Relaxed structures from a DFT study of interstitial Mg at the threading mixed (a+c) dislocation in GaN (P63mc)

They can include metastable forms and reference structures, such as a clean host or a free molecule. Learned potentials proposed many of the starting structures, and made any amorphous part.

The defect in the dipole's cell (Ga336MgN336, charge +2), relaxed in r2SCAN:
673
Lattice="19.2073 -19.3712 2.4399 18.9034 19.3712 -3.2153 0 0 10.3674" pbc="T T T"
N 21.712 9.213 -1.765
N 16.952 12.02 -1.824
N 23.348 11.99 -1.777
N 20.181 11.986 -1.728
Ga 13.661 10.184 -1.576
N 18.796 14.769 -1.593
N 21.964 14.758 -1.605
N 15.556 14.88 -1.634
Ga 28.026 7.458 -1.501
Ga 26.446 10.164 -1.366
N 20.683 17.541 -1.386
N 17.527 17.589 -1.358
Ga 16.889 10.125 -1.262
Ga 15.337 12.951 -1.25
Ga 24.909 7.419 -1.196
Ga 23.303 10.154 -1.168
Ga 24.949 12.915 -1.172
Ga 26.612 4.707 -1.12
Ga 18.544 7.356 -1.138
Ga 21.756 7.385 -1.08
Ga 20.12 10.129 -1.132
Ga 18.596 12.893 -1.079
Ga 21.795 12.902 -1.063
Ga 20.331 4.616 -0.916
Ga 23.507 4.642 -0.938
Ga 17.289 15.718 -0.884
Ga 20.433 15.678 -0.887
Ga 28.588 2.062 -0.763
Ga 25.456 1.902 -0.7
Ga 19.169 18.474 -0.651
Ga 35.379 1.007 -0.574
Ga 19.136 1.829 -0.633
Ga 22.295 1.865 -0.642
Ga 30.322 -0.556 -0.458
Ga 32.242 1.221 -0.51
Ga 27.34 -0.83 -0.381
N 32.562 4.768 -0.36
Ga 24.194 -0.892 -0.348
N 7.085 4.633 -0.285
Ga 12.858 0.546 -0.132
Ga 34.174 3.786 -0.074
N 10.363 4.579 -0.122
N 8.848 7.373 -0.088
Ga 9.9 0.847 0.031
Ga 6.759 0.917 0.049
N 10.485 10.153 0.039
Ga 29.333 -3.607 0.094
Ga 3.602 0.927 0.076
N 12.118 7.331 0.197
Ga 16.772 -3.795 0.303
Ga 5.456 3.696 0.269
Ga 8.667 3.667 0.327
N 29.546 4.799 0.286
N 13.725 4.42 0.392
Ga 7.2 6.456 0.441
N 27.972 7.469 0.437
N 13.71 10.216 0.402
Ga 11.937 3.58 0.55
Ga 31.193 -6.336 0.572
Ga 10.428 6.413 0.621
N 15.325 7.307 0.584
N 26.402 10.182 0.578
N 12.197 -4.773 0.718
Ga 31.18 4.098 0.737
N 24.891 7.412 0.749
N 16.914 10.145 0.705
N 15.375 13.024 0.719
Ga 15.383 -6.582 0.823
N 26.596 4.678 0.822
N 18.564 7.342 0.825
Ga 12.073 9.206 0.832
N 20.118 10.137 0.825
N 23.28 10.163 0.782
N 24.901 12.947 0.776
N 10.638 -7.44 0.882
N 17.127 4.519 0.921
Ga 29.596 6.619 0.893
N 21.761 7.374 0.874
N 18.586 12.926 0.88
N 21.763 12.929 0.891
N 20.362 4.586 1.044
N 23.525 4.617 1.013
Ga 13.674 6.298 1.004
Ga 13.673 12.09 1.05
N 33.575 -1.6 1.144
Ga 28.012 9.278 1.064
N 20.386 15.716 1.065
N 17.238 15.757 1.068
N 7.553 -7.39 1.241
Ga 13.837 -4.056 1.176
N 28.661 1.99 1.181
Ga 15.266 9.193 1.185
Ga 12.269 -6.58 1.33
N 9.235 -4.668 1.269
N 16.012 1.647 1.342
N 19.166 1.788 1.326
N 22.332 1.834 1.316
N 25.502 1.865 1.26
Ga 26.496 6.528 1.319
Ga 24.879 9.245 1.348
N 19.14 18.517 1.3
N 35.398 1.088 1.378
N 32.264 1.295 1.419
Ga 28.183 3.822 1.42
Ga 16.947 6.412 1.401
Ga 18.509 9.205 1.415
Ga 16.939 11.989 1.388
Ga 10.685 -9.236 1.501
N 6.183 -4.61 1.508
N 30.317 -0.573 1.469
Ga 20.186 6.454 1.55
Ga 23.368 6.475 1.523
Ga 21.72 9.221 1.465
Ga 20.176 11.969 1.497
Ga 23.354 11.986 1.457
N 11.213 -1.983 1.56
N 21.062 -0.96 1.644
N 24.217 -0.925 1.608
N 27.345 -0.864 1.57
Ga 15.603 3.519 1.576
Ga 18.795 14.74 1.626
Ga 21.958 14.741 1.626
Ga 15.57 14.825 1.574
Ga 33.505 -3.388 1.715
N 8.082 -1.848 1.689
N 14.763 -1.359 1.695
N 17.892 -1.05 1.709
Ga 18.805 3.659 1.738
Ga 25.128 3.725 1.682
Ga 9.166 -6.502 1.783
Ga 10.837 -3.818 1.848
N 4.933 -1.831 1.78
Ga 35.269 -0.769 1.803
N 12.838 0.575 1.797
Ga 21.99 3.698 1.764
Ga 20.688 17.519 1.846
N 22.971 -3.709 1.911
N 26.129 -3.673 1.928
N 34.141 3.861 1.859
Ga 17.573 17.557 1.872
N 19.837 -3.746 1.998
Ga 32.126 -0.603 1.985
N 3.622 0.949 2.03
N 6.78 0.944 2.002
N 9.914 0.888 1.982
Ga 23.957 0.949 2.033
Ga 27.146 1.021 1.985
Ga 30.373 1.476 2.049
N 23.076 -14.728 2.129
N 24.768 -6.469 2.13
Ga 7.788 -3.705 2.143
N 29.313 -3.604 2.063
Ga 17.665 0.837 2.093
Ga 20.796 0.914 2.066
N 19.909 -14.717 2.21
N 24.816 -11.984 2.237
N 23.244 -9.236 2.237
N 21.589 -6.491 2.163
N 16.75 -3.879 2.238
Ga 14.658 0.584 2.241
Ga 33.869 2.017 2.197
N 5.478 3.721 2.225
N 21.621 -11.985 2.266
N 20.072 -9.252 2.346
N 26.455 -9.228 2.28
N 27.99 -6.434 2.252
Ga 4.671 -3.689 2.277
Ga 25.832 -1.792 2.342
Ga 28.986 -1.677 2.3
N 8.697 3.704 2.289
N 16.778 -14.662 2.409
N 18.463 -11.973 2.435
N 18.45 -6.539 2.356
Ga 19.533 -1.88 2.423
Ga 22.681 -1.839 2.36
Ga 12.886 -1.396 2.4
Ga 9.727 -0.997 2.387
N 7.222 6.48 2.4
N 31.243 -6.381 2.544
Ga 16.383 -2.031 2.522
Ga 3.403 -0.914 2.521
Ga 6.557 -0.925 2.464
N 11.974 3.607 2.509
N 31.064 3.74 2.549
Ga 19.65 -18.436 2.572
N 16.92 -9.259 2.612
Ga 24.571 -4.6 2.626
N 10.465 6.435 2.587
Ga 21.491 -15.676 2.743
Ga 21.44 -4.627 2.664
Ga 27.716 -4.546 2.707
Ga 11.578 1.708 2.711
Ga 8.407 1.823 2.727
Ga 5.243 1.856 2.725
Ga 23.215 -12.912 2.85
N 15.324 -11.941 2.756
Ga 23.193 -7.385 2.815
Ga 26.375 -7.367 2.849
N 15.324 -6.558 2.761
Ga 18.36 -4.684 2.841
Ga 2.088 1.861 2.764
N 29.54 6.54 2.827
N 12.109 9.21 2.804
Ga 18.353 -15.655 2.868
Ga 20.059 -12.911 2.949
Ga 21.675 -10.158 2.926
Ga 24.843 -10.146 2.887
Ga 20.059 -7.414 2.933
Ga 7.109 4.61 2.939
Ga 32.672 4.693 2.88
Ga 28.048 -10.15 3
N 13.775 -9.242 3.008
Ga 30.704 -4.62 2.996
N 13.717 -3.773 2.993
N 13.735 6.311 2.982
N 27.965 9.24 3.004
N 13.694 12.126 3.019
Ga 18.536 -10.162 3.114
Ga 29.592 -7.366 3.059
Ga 10.37 4.536 3.091
Ga 8.84 7.363 3.132
Ga 16.933 -12.88 3.19
N 12.195 -11.899 3.204
Ga 16.949 -7.439 3.224
N 15.295 9.2 3.157
N 12.206 -6.527 3.268
Ga 15.304 -4.718 3.317
N 26.447 6.477 3.263
N 24.853 9.224 3.294
Ga 10.455 10.165 3.262
Ga 15.402 -10.139 3.446
N 10.629 -9.21 3.441
N 28.101 3.727 3.361
N 16.973 6.395 3.367
Ga 12.078 7.305 3.407
N 18.523 9.204 3.377
N 21.714 9.211 3.419
N 16.961 12.007 3.357
N 23.351 11.988 3.406
N 15.539 3.531 3.514
Ga 29.683 4.755 3.506
N 20.177 6.431 3.507
N 23.338 6.442 3.473
N 20.187 11.979 3.455
N 15.672 14.838 3.526
Ga 13.823 -12.794 3.602
N 33.334 -3.344 3.59
N 25.072 3.671 3.629
Ga 13.755 4.426 3.627
Ga 13.656 10.192 3.605
N 18.84 14.756 3.587
N 21.979 14.755 3.578
Ga 13.83 -7.442 3.664
N 9.104 -6.463 3.725
N 18.764 3.629 3.696
N 21.946 3.656 3.718
Ga 28.03 7.454 3.679
N 10.738 -3.733 3.782
N 35.328 -0.684 3.751
Ga 15.287 7.305 3.793
Ga 26.448 10.163 3.817
N 20.692 17.539 3.801
N 17.538 17.585 3.835
Ga 12.258 -10.102 3.87
N 32.135 -0.681 3.928
Ga 16.892 10.119 3.922
Ga 15.354 12.939 3.931
Ga 12.348 -4.725 3.965
N 17.62 0.796 4.043
N 20.749 0.866 4.02
N 23.908 0.898 3.991
N 27.106 0.974 3.953
N 30.317 1.329 3.999
Ga 18.544 7.354 4.046
Ga 24.909 7.42 3.988
Ga 23.304 10.153 4.016
Ga 24.951 12.914 4.011
Ga 10.706 -7.415 4.127
N 7.717 -3.654 4.087
Ga 17.078 4.565 4.133
Ga 26.613 4.711 4.062
Ga 21.757 7.384 4.104
Ga 20.122 10.125 4.053
Ga 18.604 12.885 4.103
Ga 21.799 12.9 4.121
N 4.613 -3.646 4.227
N 28.918 -1.764 4.233
N 14.622 0.556 4.173
N 33.841 2.066 4.153
Ga 23.507 4.643 4.246
N 22.636 -1.888 4.315
N 25.789 -1.848 4.302
Ga 33.788 -1.547 4.302
N 12.832 -1.319 4.335
N 9.666 -0.943 4.345
Ga 20.331 4.615 4.268
Ga 17.359 15.703 4.307
Ga 20.454 15.675 4.3
N 19.486 -1.935 4.377
N 6.497 -0.877 4.418
Ga 28.604 2.093 4.412
N 19.664 -18.405 4.526
Ga 7.581 -7.387 4.483
Ga 9.267 -4.69 4.514
N 16.382 -2.111 4.471
N 3.353 -0.871 4.472
Ga 22.296 1.867 4.544
Ga 25.459 1.908 4.489
Ga 19.176 18.474 4.537
N 21.386 -4.671 4.614
N 24.535 -4.639 4.581
Ga 35.431 1.067 4.627
Ga 32.209 1.21 4.644
Ga 15.987 1.722 4.565
Ga 19.136 1.83 4.551
N 21.502 -15.654 4.695
Ga 6.182 -4.624 4.745
N 27.691 -4.607 4.669
Ga 30.207 -0.471 4.718
N 11.514 1.795 4.668
N 2.04 1.901 4.715
N 5.198 1.895 4.678
N 8.366 1.872 4.682
N 18.353 -15.619 4.813
N 23.219 -12.897 4.802
N 24.845 -10.144 4.843
N 23.169 -7.404 4.768
N 26.373 -7.386 4.809
N 18.281 -4.744 4.784
Ga 11.163 -2.068 4.795
Ga 24.182 -0.886 4.842
Ga 27.312 -0.822 4.817
N 32.6 4.814 4.81
N 20.046 -12.896 4.896
N 21.656 -10.158 4.875
N 20.011 -7.437 4.879
N 30.846 -4.477 4.879
Ga 8.056 -1.88 4.917
Ga 14.734 -1.277 4.934
Ga 17.87 -0.988 4.933
Ga 21.033 -0.921 4.873
N 7.089 4.637 4.899
N 28.077 -10.135 4.964
N 29.642 -7.331 5.03
Mg 31.68 -2.648 4.998
Ga 4.918 -1.851 5.011
N 16.898 -12.863 5.13
N 18.496 -10.166 5.057
Ga 22.935 -3.679 5.144
Ga 12.859 0.546 5.052
Ga 34.176 3.793 5.101
N 10.364 4.58 5.061
N 8.854 7.382 5.097
N 16.878 -7.473 5.165
Ga 19.82 -3.707 5.234
Ga 26.068 -3.646 5.165
Ga 9.902 0.847 5.215
Ga 6.763 0.917 5.233
N 10.501 10.183 5.228
Ga 18.148 -17.469 5.287
N 15.184 -4.811 5.253
Ga 3.612 0.928 5.26
Ga 23.118 -14.75 5.36
Ga 19.971 -14.74 5.444
N 15.343 -10.162 5.385
Ga 21.584 -6.467 5.396
Ga 24.742 -6.451 5.358
Ga 29.177 -3.635 5.355
N 12.118 7.333 5.381
N 13.753 -12.846 5.539
Ga 21.654 -11.99 5.5
Ga 24.826 -11.992 5.465
Ga 23.248 -9.227 5.469
Ga 26.435 -9.227 5.506
Ga 27.935 -6.438 5.472
Ga 16.771 -3.794 5.487
Ga 5.461 3.698 5.452
Ga 8.669 3.668 5.511
N 29.53 4.82 5.45
Ga 20.099 -9.24 5.584
N 13.753 -7.481 5.603
Ga 18.47 -6.508 5.597
N 13.723 4.421 5.575
Ga 7.205 6.461 5.624
N 27.965 7.477 5.62
N 13.714 10.203 5.579
Ga 16.865 -14.698 5.653
Ga 18.519 -11.982 5.675
Ga 11.938 3.581 5.733
N 12.195 -10.139 5.809
Ga 31.181 -6.277 5.768
Ga 10.429 6.414 5.805
N 15.327 7.303 5.767
N 26.4 10.186 5.761
Ga 16.97 -9.263 5.854
N 12.198 -4.773 5.902
Ga 31.196 4.216 5.864
N 24.891 7.412 5.933
N 16.917 10.137 5.889
N 15.382 12.994 5.9
Ga 15.394 -11.966 5.995
Ga 15.383 -6.582 6.006
N 26.598 4.679 6.004
N 18.566 7.339 6.009
Ga 12.073 9.209 6.015
N 20.118 10.136 6.01
N 23.28 10.165 5.966
N 24.898 12.949 5.959
N 10.639 -7.44 6.066
N 17.129 4.517 6.104
Ga 29.588 6.635 6.071
N 21.762 7.373 6.058
N 18.584 12.923 6.063
N 21.76 12.93 6.074
N 20.366 4.584 6.228
N 23.53 4.614 6.197
Ga 13.674 6.297 6.188
Ga 28.01 9.284 6.248
Ga 13.683 12.069 6.224
Ga 13.834 -9.264 6.252
N 33.615 -1.591 6.275
N 17.18 15.732 6.256
N 20.365 15.713 6.252
Ga 12.266 -11.925 6.448
N 7.555 -7.391 6.425
Ga 13.837 -4.056 6.359
N 30.6 -1.277 6.392
N 25.537 1.859 6.448
N 28.744 1.99 6.377
Ga 15.269 9.187 6.369
Ga 12.269 -6.581 6.513
N 9.236 -4.668 6.452
N 16.015 1.646 6.526
N 19.172 1.786 6.51
N 22.346 1.831 6.501
Ga 26.495 6.529 6.504
Ga 24.878 9.246 6.532
N 19.089 18.505 6.485
N 35.4 1.071 6.581
N 32.205 1.288 6.593
Ga 28.184 3.827 6.597
Ga 16.949 6.409 6.584
Ga 18.511 9.202 6.599
Ga 21.72 9.221 6.649
Ga 16.943 11.98 6.574
Ga 23.352 11.988 6.64
Ga 10.685 -9.236 6.684
N 6.189 -4.611 6.692
N 11.215 -1.984 6.744
Ga 20.188 6.452 6.734
Ga 23.369 6.474 6.706
Ga 20.175 11.971 6.681
N 21.075 -0.961 6.829
N 24.25 -0.928 6.796
N 27.442 -0.879 6.772
Ga 15.607 3.517 6.762
Ga 18.769 14.737 6.819
Ga 21.946 14.743 6.811
Ga 15.509 14.778 6.772
Ga 33.772 -3.351 6.878
N 8.084 -1.849 6.873
N 14.766 -1.358 6.879
N 17.897 -1.051 6.893
Ga 18.808 3.658 6.922
Ga 21.995 3.696 6.948
Ga 25.135 3.72 6.866
Ga 9.166 -6.502 6.966
Ga 10.838 -3.818 7.031
N 4.937 -1.831 6.965
Ga 35.281 -0.778 7.049
N 12.84 0.575 6.98
N 34.131 3.848 7.034
Ga 20.657 17.519 7.028
N 22.985 -3.709 7.097
N 26.172 -3.683 7.121
Ga 17.496 17.547 7.055
N 18.113 -17.41 7.24
N 19.843 -3.745 7.182
Ga 32.115 -0.572 7.185
N 3.624 0.949 7.214
N 6.781 0.944 7.186
N 9.915 0.888 7.165
Ga 20.806 0.913 7.25
Ga 23.981 0.947 7.217
Ga 27.208 1.013 7.172
N 23.082 -14.726 7.313
N 21.592 -6.489 7.347
N 24.774 -6.469 7.314
Ga 7.791 -3.705 7.327
N 29.396 -3.706 7.305
Ga 17.67 0.836 7.277
N 19.921 -14.706 7.392
N 21.627 -11.98 7.45
N 24.818 -11.984 7.421
N 23.247 -9.234 7.422
N 27.989 -6.459 7.433
N 16.752 -3.878 7.422
Ga 14.66 0.584 7.425
Ga 30.502 1.92 7.375
Ga 33.864 2.003 7.37
N 5.477 3.721 7.409
N 20.075 -9.25 7.53
N 26.455 -9.231 7.465
N 18.452 -6.536 7.539
Ga 4.679 -3.689 7.462
Ga 22.703 -1.838 7.544
Ga 25.885 -1.797 7.526
Ga 29.094 -1.791 7.491
N 8.698 3.703 7.473
N 16.787 -14.659 7.596
N 18.468 -11.97 7.62
Ga 19.542 -1.879 7.606
Ga 12.888 -1.397 7.585
Ga 9.728 -0.997 7.571
Ga 6.559 -0.925 7.649
N 7.221 6.478 7.583
Ga 16.387 -2.03 7.705
Ga 3.407 -0.914 7.707
N 11.974 3.606 7.693
N 31.05 3.796 7.682
Ga 19.669 -18.426 7.754
N 16.926 -9.252 7.795
N 31.306 -6.303 7.751
Ga 21.449 -4.625 7.848
Ga 24.599 -4.596 7.811
N 10.465 6.433 7.771
Ga 21.498 -15.672 7.927
N 15.339 -11.924 7.937
N 15.325 -6.556 7.944
Ga 27.8 -4.583 7.93
Ga 11.579 1.708 7.894
Ga 8.408 1.823 7.911
Ga 2.089 1.861 7.949
Ga 5.244 1.855 7.909
Ga 23.218 -12.91 8.034
Ga 23.198 -7.382 7.999
Ga 26.381 -7.371 8.038
Ga 18.364 -4.682 8.024
N 29.538 6.543 8.009
N 12.111 9.204 7.988
Ga 18.37 -15.637 8.054
Ga 20.065 -12.905 8.133
Ga 21.678 -10.154 8.11
Ga 24.845 -10.146 8.072
Ga 20.062 -7.412 8.117
Ga 7.108 4.609 8.122
Ga 32.692 4.687 8.082
Ga 28.06 -10.133 8.182
N 13.777 -9.238 8.192
Ga 29.632 -7.302 8.233
N 13.717 -3.771 8.176
N 13.736 6.309 8.166
N 27.964 9.242 8.188
N 13.708 12.096 8.201
Ga 18.538 -10.159 8.297
Ga 10.37 4.535 8.275
Ga 8.838 7.36 8.313
N 15.299 9.194 8.342
Ga 16.938 -12.876 8.373
N 12.199 -11.893 8.39
Ga 16.952 -7.434 8.407
Ga 31.21 -4.475 8.423
N 26.447 6.475 8.447
Ga 10.452 10.155 8.432
N 12.206 -6.525 8.452
Ga 15.305 -4.715 8.5
N 28.104 3.722 8.54
N 24.852 9.225 8.478
Ga 15.409 -10.127 8.629
N 10.628 -9.206 8.625
N 33.183 -3.516 8.615
N 16.974 6.393 8.551
Ga 12.078 7.302 8.59
N 18.52 9.207 8.561
N 15.54 3.53 8.698
Ga 29.658 4.781 8.725
N 20.177 6.431 8.691
N 23.337 6.441 8.657
Ga 13.843 -12.76 8.785
Ga 13.831 -7.438 8.848
N 25.072 3.668 8.812
Ga 13.756 4.425 8.81
N 9.102 -6.461 8.909
N 18.765 3.628 8.88
N 21.945 3.654 8.902
N 10.736 -3.732 8.966
N 35.149 -0.805 8.986
Ga 15.289 7.303 8.977
Ga 12.259 -10.095 9.053
Ga 12.348 -4.724 9.149
N 32.11 -0.594 9.101
N 27.098 0.959 9.125
N 17.62 0.795 9.226
N 20.749 0.864 9.203
N 23.907 0.894 9.172
N 30.323 1.349 9.196
Ga 10.705 -7.412 9.311
N 7.713 -3.654 9.271
N 33.844 2.08 9.315
Ga 17.079 4.565 9.317
N 4.604 -3.646 9.411
N 28.978 -1.776 9.448
N 14.621 0.555 9.357
N 22.644 -1.89 9.497
N 25.809 -1.851 9.478
N 12.83 -1.319 9.519
N 9.662 -0.943 9.529
N 19.488 -1.936 9.56
Ga 33.504 -1.736 9.561
N 6.489 -0.877 9.602
N 19.666 -18.406 9.709
Ga 7.579 -7.384 9.667
Ga 9.265 -4.689 9.698
N 16.383 -2.111 9.655
N 3.334 -0.874 9.658
Ga 15.987 1.721 9.749
N 21.394 -4.67 9.797
N 24.558 -4.635 9.766
N 21.501 -15.654 9.879
Ga 6.177 -4.622 9.93
N 27.76 -4.589 9.882
N 11.512 1.795 9.851
N 2.025 1.894 9.899
N 5.191 1.893 9.862
N 8.363 1.871 9.866
N 18.351 -15.622 10.001
N 23.219 -12.896 9.987
N 24.846 -10.141 10.028
N 23.174 -7.401 9.952
N 26.384 -7.377 9.998
N 18.284 -4.744 9.968
Ga 11.16 -2.068 9.978
N 20.044 -12.897 10.081
N 21.656 -10.158 10.059
N 28.075 -10.14 10.145
N 20.012 -7.437 10.063
Ga 8.051 -1.879 10.101
Ga 14.734 -1.277 10.117
Ga 17.871 -0.99 10.116
Ga 21.037 -0.923 10.055
N 18.494 -10.168 10.241
N 29.642 -7.35 10.199
Ga 4.906 -1.85 10.194
N 16.893 -12.868 10.314
N 16.878 -7.475 10.349
N 31.006 -4.504 10.291
Ga 22.948 -3.68 10.324
Ga 26.107 -3.646 10.334
N 15.184 -4.812 10.436
Ga 19.825 -3.708 10.416
Ga 18.153 -17.47 10.481
Ga 23.118 -14.75 10.544
Ga 24.749 -6.448 10.54
Ga 19.97 -14.741 10.631
Ga 24.827 -11.99 10.649
N 15.34 -10.167 10.57
Ga 21.587 -6.466 10.58
N 13.747 -12.86 10.725
Ga 21.654 -11.99 10.685
Ga 23.249 -9.226 10.652
Ga 26.439 -9.222 10.688
Ga 27.959 -6.425 10.65
Ga 16.859 -14.705 10.835
Ga 20.098 -9.241 10.768
N 13.753 -7.482 10.787
Ga 18.471 -6.51 10.781
Ga 18.516 -11.985 10.859
N 12.194 -10.139 10.992
Ga 16.968 -9.265 11.039
Ga 15.392 -11.97 11.185
Ga 13.834 -9.264 11.437
Ga 12.265 -11.923 11.634
N 18.08 -17.444 12.426
